Relaxed surfaces of KBa7TeIV4O16 (P1)

Miller indices refer to the conventional cell with roughly a = 9.5 Å, b = 9.5 Å, c = 9.8 Å, alpha = 111.5°, beta = 111.5°, gamma = 108.4°. A slab's termination, or an adsorbate's site, needn't be the most stable one. Unless it was free, the lattice is the bulk crystal's, which may come from another functional.

A (11-2) slab (21 Ba, 3 I, 3 K, 48 O, 3 Te and 12 V atoms), relaxed in r2SCAN with the first 30 atoms held:
90
Lattice="9.0104 0 0 -0.0692 15.2773 0 0 0 29.161" pbc="T T F"
Ba 3.811 3.471 12.632
K 6.453 10.36 12.579
Ba 8.229 3.988 12.668
Ba 2.092 12.485 12.678
O 1.354 2.317 13.058
O 5.842 5.249 13.083
O 0.552 10.119 13.061
O 4.982 12.822 13.128
O 5.553 7.929 13.248
O 0.86 14.851 13.169
O 3.498 0.704 13.617
O 8.104 6.681 13.719
V 1.821 0.874 13.86
V 6.406 6.621 13.928
V 0.317 10.288 14.736
V 4.822 12.521 14.798
Te 6.484 2.114 15.025
I 2.135 5.379 15.149
O 5.016 10.864 15.093
O 0.465 11.948 15.085
Ba 3.973 8.49 15.343
O 7.823 9.687 15.288
O 3.243 13.014 15.256
O 1.528 0.846 15.534
Ba 8.329 14.43 15.463
O 6.035 6.63 15.609
O 1.52 9.436 15.639
O 5.935 13.367 15.804
Ba 3.926 0.171 16.441
Ba 8.492 7.448 16.582
K 3.583 2.558 8.172
O 6.559 2.839 8.3
O 1.744 4.862 8.35
Ba 8.056 5.116 8.282
O 7.454 10.167 8.255
O 2.897 12.668 8.279
O 6.743 7.304 8.438
O 2.474 0.228 8.465
Ba 1.068 10.855 8.484
Ba 5.417 11.76 8.655
O 0.323 8.314 8.942
V 7.669 8.627 9.03
V 3.209 14.168 9.109
O 4.914 14.273 9.171
V 6.361 2.779 9.98
V 1.807 4.803 10.039
O 6.54 4.423 10.445
O 4.844 2.163 10.508
O 2.02 3.177 10.477
Ba 0.922 0.824 10.647
O 0.264 5.38 10.585
Te 3.457 9.856 10.632
I 8.11 12.934 10.563
O 7.351 8.683 10.702
O 7.558 1.869 10.821
Ba 5.285 6.867 10.783
O 2.742 14.154 10.769
O 2.999 5.712 10.877
Ba 0.722 7.829 11.722
Ba 5.303 15.135 11.817
K 0.527 2.66 17.302
Ba 5.444 4.812 17.42
Ba 6.735 11.003 17.355
Ba 2.145 11.579 17.41
O 3.884 7.128 17.8
O 4.293 9.882 17.837
O 8.443 0.204 17.868
O 8.299 5.098 17.932
O 8.562 12.746 17.899
O 5.179 2.209 18.264
O 6.415 8.211 18.283
O 1.821 14.094 18.385
V 4.736 8.394 18.575
V 0.122 14.167 18.649
O 2.581 1.51 18.713
O 3.457 4.162 19.213
V 3.84 2.491 19.294
Te 0.558 9.354 19.439
V 8.08 4.738 19.6
I 5.055 13.217 19.663
Ba 6.915 1.074 19.916
O 8.389 3.085 19.869
O 6.463 5.195 19.912
Ba 2.438 6.415 19.956
O 4.523 8.162 20.251
O 8.906 14.481 20.318
O 0.01 5.791 20.586
Ba 2.432 15.131 20.69
O 4.269 1.787 20.802
Ba 7.088 7.61 20.796

A (1-11) slab (14 Ba, 2 I, 2 K, 32 O, 2 Te and 8 V atoms), relaxed in r2SCAN with the first 21 atoms held:
60
Lattice="10.7514 0 0 0.6221 11.1643 0 0 0 26.8686" pbc="T T F"
O 4.051 5.691 11.446
O 1.96 7.46 11.371
Ba 6.252 4.062 11.502
O 6.508 1.174 11.563
V 9.679 3.913 11.789
Ba 9.067 0.706 12.485
O 10.783 2.807 12.465
Ba 10.258 7.243 12.594
O 8.685 4.723 12.923
I 6.693 7.707 13.266
O 3.211 3.865 13.506
Te 1.908 10.272 13.602
Ba 4.934 0.132 13.836
O 5.79 2.875 13.904
Ba 3.315 6.715 13.887
O 0.9 5.703 14.272
O 8.13 10.877 14.582
V 4.363 3.438 14.672
O 9.104 1.927 14.927
K 0.96 2.674 14.973
Ba 7.686 4.084 15.53
I 0.616 2.461 7.956
O 8.846 9.805 8.116
O 0.633 8.617 8.542
Ba 10.852 6.057 8.632
Ba 8.239 1.117 8.768
O 5.817 0.402 9.001
V 9.939 9.184 9.237
O 2.414 5.635 9.287
K 6.509 8.888 9.48
O 4.045 7.961 9.664
O 9.262 7.821 10.039
O 4.57 2.599 10.261
Ba 2.424 9.95 10.26
O 10.313 10.536 10.275
V 3.165 6.708 10.39
V 5.193 1.005 10.455
O 8.624 3.051 10.722
O 10.635 5.083 10.97
Ba 2.275 3.547 11.089
O 4.655 11.124 11.138
O 4.721 4.91 15.49
O 9.993 7.516 15.52
O 3.747 2.172 15.649
V 8.233 0.713 15.781
V 10.978 6.098 15.807
O 3.676 8.246 16.053
O 5.73 10.295 16.207
O 10.093 4.782 16.332
Ba 7.916 8.775 16.462
O 6.986 1.537 16.551
Ba 1.221 9.302 16.754
O 9.681 10.742 16.806
O 1.485 6.589 16.873
V 4.619 9.273 17.044
Ba 4.042 6.073 17.78
Ba 4.834 1.367 17.869
O 5.606 8.224 17.948
O 3.552 10.243 17.938
Te 6.376 4.14 18.906

A (-111) slab (14 Ba, 2 I, 2 K, 32 O, 2 Te and 8 V atoms), relaxed in r2SCAN with the first 20 atoms held:
60
Lattice="10.7579 0 0 -0.7506 11.1564 0 0 0 26.2919" pbc="T T F"
O 6.227 2.391 11.214
O 4.238 0.492 11.308
Ba 8.415 4.021 11.426
O 8.604 6.891 11.367
V 1.137 4.301 11.574
O 2.254 5.438 12.226
Ba 1.603 1.009 12.304
Ba 0.22 7.399 12.308
O 0.23 3.524 12.788
Te 8.953 0.575 13.025
O 5.375 4.241 13.267
I 3.365 8.764 13.467
K 7.079 8.106 13.566
Ba 5.633 1.383 13.682
O 7.984 5.139 13.786
O 3.161 2.43 14.108
V 6.488 4.68 14.478
O 9.598 8.194 14.468
O 0.528 6.056 14.734
Ba 3.05 5.215 14.81
I 9.543 2.74 8.164
K 2.167 1.803 8.309
O -0.577 9.256 8.26
Ba 10.156 6.57 8.492
O 7.899 7.637 8.815
O 1.917 10.496 8.891
O 4.505 2.311 9.164
V 0.651 9.501 9.4
O 6.264 0.052 9.483
Ba 8.041 10.38 9.725
O 1.312 7.937 9.772
Ba 3.92 9.269 10.133
V 5.338 1.307 10.223
O 6.531 5.595 10.167
V 7.275 7.123 10.31
O 0.016 5.178 10.608
O 2.016 3.129 10.707
Ba 4.428 4.378 10.849
O -0.104 10.089 10.83
O 6.279 8.393 10.88
O 1.9 0.081 14.917
O 5.811 6.041 15.23
Ba 9.757 3.858 15.257
V 2.403 1.621 15.485
O 6.804 3.335 15.528
V -0.415 7.217 15.656
O 4.976 11.055 15.825
Ba 9.505 10.491 15.899
O 1.014 2.433 15.98
O 7.234 9.211 16.057
O 9.188 6.313 16.527
O 0.443 8.37 16.602
Ba 2.795 9.704 16.747
O 3.449 1.254 16.792
V 6.158 10.306 16.831
Ba 6.659 7.011 17.448
O 7.801 0.389 17.561
Ba 5.674 2.249 17.594
O 5.227 9.326 17.88
Te 3.957 5.11 18.162

A (11-1) slab (14 Ba, 2 I, 2 K, 32 O, 2 Te and 8 V atoms), relaxed in r2SCAN with the first 21 atoms held:
60
Lattice="10.7514 0 0 -0.0966 10.7574 0 0 0 26.8622" pbc="T T F"
Ba 7.762 6.65 11.804
V 9.905 3.092 11.912
V 4.47 6 12.191
O 8.752 4.285 12.259
Ba 1.043 6.297 12.319
Ba 2.476 2.28 12.615
O 3.476 4.924 13.075
Te 1.715 9.623 13.089
O 5.414 6.937 13.283
O 10.321 2.318 13.393
O 4.809 1.396 13.469
O 7.936 8.686 13.758
O 9.593 6.463 13.941
O 6.442 3.644 14.144
Ba 5.363 9.459 14.127
Ba 9.593 0.088 14.608
V 5.79 2.142 14.642
V 8.661 7.576 14.856
O 7.034 1.04 15.012
Ba 8.856 4.097 15.128
Ba 5.048 5.423 15.568
O 2.222 3.087 8.124
O 9.688 6.242 8.182
O 3.72 0.606 8.393
O 0.556 8.702 8.662
Ba 10.632 3.811 8.757
V 2.846 1.809 9.138
V -0.015 7.148 9.134
Ba 3.692 5.025 9.18
O 1.304 6.061 9.42
Ba 2.969 9.286 9.83
O 1.614 0.995 10.028
O 3.811 2.692 10.272
I 6.518 9.708 10.303
Ba 10.095 10.275 10.491
O 9.337 2.074 10.639
O 10.001 7.483 10.664
O 5.536 5.214 11.083
O 3.45 6.907 11.128
O 0.582 3.844 11.284
K 6.369 2.666 11.476
O 7.484 6.648 15.631
I 1.539 4.63 15.813
O 4.836 2.438 16.012
O 9.572 8.422 16.002
O 4.105 8.149 16.117
K 1.468 8.372 16.503
O 9.331 1.772 16.618
O 6.452 9.445 16.639
O 0.727 0.101 16.663
V 4.96 8.99 17.38
Ba 2.731 1.635 17.593
V 10.299 0.824 17.718
Ba 6.957 1.148 17.755
O 4.235 10.477 17.882
Te 7.104 4.476 18.209
Ba 7.967 7.858 18.182
O 9.076 10.491 18.428
O 5.437 8.024 18.644
O 0.481 1.73 18.766
